Relaxed structures: In0.125Ga0.875N/Al0.625Ga0.375N on GaN(0001)

Each layer is strained to the substrate's lattice, and an alloy is one quasirandom cell.

A superlattice of the two layers (Al16Ga28In4N48), relaxed in r2SCAN:
96
Lattice="6.364 0 0 -3.182 5.5114 0 0 0 30.9155" pbc="T T T"
N 1.692 0.875 0.562
N 4.672 0.875 0.562
N 3.182 3.669 0.68
N 0 3.785 0.654
In 0 1.815 1.326
Ga 3.182 1.822 1.311
Ga -1.599 4.62 1.292
Ga 1.599 4.62 1.292
N -1.684 4.663 3.245
N 1.684 4.663 3.245
N 3.182 1.835 3.312
N 0 1.741 3.432
Ga 3.182 3.689 3.94
Ga 1.599 0.912 4.009
Ga 4.765 0.912 4.009
In 0 3.717 4.031
N 3.182 3.676 5.929
N 1.596 0.907 5.98
N 4.768 0.907 5.98
N 0 3.674 6.147
Ga 3.182 1.844 6.602
Ga 0 1.814 6.652
Ga -1.614 4.592 6.654
Ga 1.614 4.592 6.654
N 0 1.828 8.62
N 3.182 1.849 8.557
N -1.609 4.592 8.6
N 1.609 4.592 8.6
Ga 1.612 0.916 9.217
Ga 4.752 0.916 9.217
Ga 0 3.69 9.21
Ga 3.182 3.665 9.249
N 1.694 0.874 11.149
N 4.67 0.874 11.149
N 3.182 3.663 11.212
N 0 3.782 11.166
Ga -1.597 4.606 11.834
Ga 1.597 4.606 11.834
In 0 1.825 11.88
Ga 3.182 1.829 11.874
N -1.686 4.653 13.789
N 1.687 4.653 13.789
N 3.182 1.834 13.866
N 0 1.735 13.984
Ga 3.182 3.683 14.507
Ga 1.602 0.904 14.555
Ga 4.763 0.904 14.555
In 0 3.713 14.574
N 1.599 0.903 16.528
N 4.765 0.903 16.528
N 3.182 3.669 16.508
N 0 3.67 16.695
Al 0 1.808 17.121
Al 3.182 1.826 17.099
Al -1.603 4.594 17.137
Al 1.603 4.594 17.137
N 0 1.776 19.012
N 3.182 1.79 18.996
N -1.603 4.636 19.012
N 1.604 4.636 19.012
Al 1.591 0.92 19.617
Al 4.773 0.92 19.617
Ga 0 3.666 19.59
Ga 3.182 3.664 19.618
N 1.593 0.959 21.515
N 4.771 0.959 21.515
N 0 3.635 21.535
N 3.182 3.633 21.551
Al 0 1.833 22.114
Al 3.182 1.83 22.123
Ga -1.588 4.596 22.138
Ga 1.588 4.596 22.138
N 0 1.879 24.002
N 3.182 1.876 24.01
N -1.59 4.556 24.09
N 1.589 4.556 24.09
Ga 1.588 0.93 24.647
Ga 4.776 0.93 24.647
Al 3.182 3.669 24.646
Al 0 3.667 24.653
N 0 3.667 26.548
N 3.182 3.67 26.536
N 1.588 0.927 26.594
N 4.776 0.927 26.594
Al 3.182 1.846 27.133
Al -1.594 4.588 27.116
Al 1.594 4.588 27.116
Al 0 1.843 27.159
N 3.182 1.811 29.01
N -1.598 4.628 28.996
N 1.597 4.628 28.996
N 0 1.804 29.055
Al 1.61 0.916 29.603
Al 4.754 0.916 29.603
Ga 0 3.698 29.63
Ga 3.182 3.673 29.636

A superlattice of the two layers (Al14Ga31In3N48), relaxed in r2SCAN:
96
Lattice="6.364 0 0 -3.182 5.5114 0 0 0 30.9155" pbc="T T T"
N 0 1.723 0.598
N 3.182 1.834 0.662
N -1.682 4.652 0.67
N 1.682 4.652 0.67
Ga 1.582 0.926 1.336
Ga 4.782 0.926 1.336
Ga 3.182 3.676 1.334
In 0 3.658 1.374
N 1.585 0.93 3.313
N 4.779 0.93 3.313
N 3.182 3.681 3.303
N 0 3.677 3.491
Ga 0 1.825 4.02
Ga 3.182 1.848 3.951
Ga -1.612 4.609 3.991
Ga 1.612 4.609 3.991
N 3.182 1.854 5.907
N -1.608 4.603 5.941
N 1.608 4.603 5.941
N 0 1.837 5.981
Ga 1.613 0.923 6.572
Ga 4.751 0.923 6.572
Ga 0 3.703 6.559
Ga 3.182 3.675 6.595
N 1.694 0.88 8.504
N 4.67 0.88 8.504
N 0 3.792 8.514
N 3.182 3.669 8.563
In 0 1.836 9.233
Ga 3.182 1.835 9.23
Ga -1.597 4.612 9.19
Ga 1.597 4.612 9.19
N -1.683 4.652 11.148
N 1.683 4.652 11.148
N 3.182 1.836 11.224
N 0 1.74 11.338
Ga 1.6 0.906 11.909
Ga 4.765 0.906 11.909
Ga 3.182 3.685 11.86
In 0 3.714 11.951
N 1.599 0.901 13.877
N 4.765 0.901 13.877
N 3.182 3.666 13.856
N 0 3.664 14.068
Ga 3.182 1.826 14.526
Ga 0 1.797 14.555
Ga -1.612 4.594 14.567
Ga 1.612 4.594 14.567
N 0 1.772 16.519
N 3.182 1.786 16.499
N -1.603 4.632 16.515
N 1.603 4.632 16.515
Al 1.592 0.916 17.114
Al 4.772 0.916 17.114
Ga 0 3.662 17.082
Ga 3.182 3.659 17.113
N 1.594 0.954 19.015
N 4.77 0.954 19.015
N 0 3.63 19.031
N 3.182 3.628 19.05
Al 0 1.829 19.616
Al 3.182 1.827 19.625
Ga -1.588 4.59 19.641
Ga 1.588 4.59 19.641
N 0 1.873 21.506
N 3.182 1.872 21.513
N -1.59 4.55 21.594
N 1.59 4.55 21.594
Ga 1.59 0.923 22.152
Ga 4.774 0.923 22.152
Al 0 3.663 22.159
Al 3.182 3.664 22.157
N 1.589 0.92 24.099
N 4.775 0.92 24.099
N 0 3.663 24.055
N 3.182 3.665 24.054
Al 3.182 1.835 24.648
Al -1.59 4.587 24.632
Al 1.59 4.587 24.632
Al 0 1.836 24.657
N 0 1.796 26.542
N 3.182 1.794 26.529
N -1.589 4.631 26.519
N 1.589 4.631 26.519
Al 1.595 0.923 27.129
Al 4.769 0.923 27.129
Ga 0 3.672 27.149
Ga 3.182 3.666 27.131
N 1.599 0.965 29.025
N 4.765 0.965 29.025
N 0 3.637 29.1
N 3.182 3.629 29.069
Al 0 1.811 29.636
Al 3.182 1.829 29.66
Ga -1.606 4.613 29.657
Ga 1.605 4.613 29.657
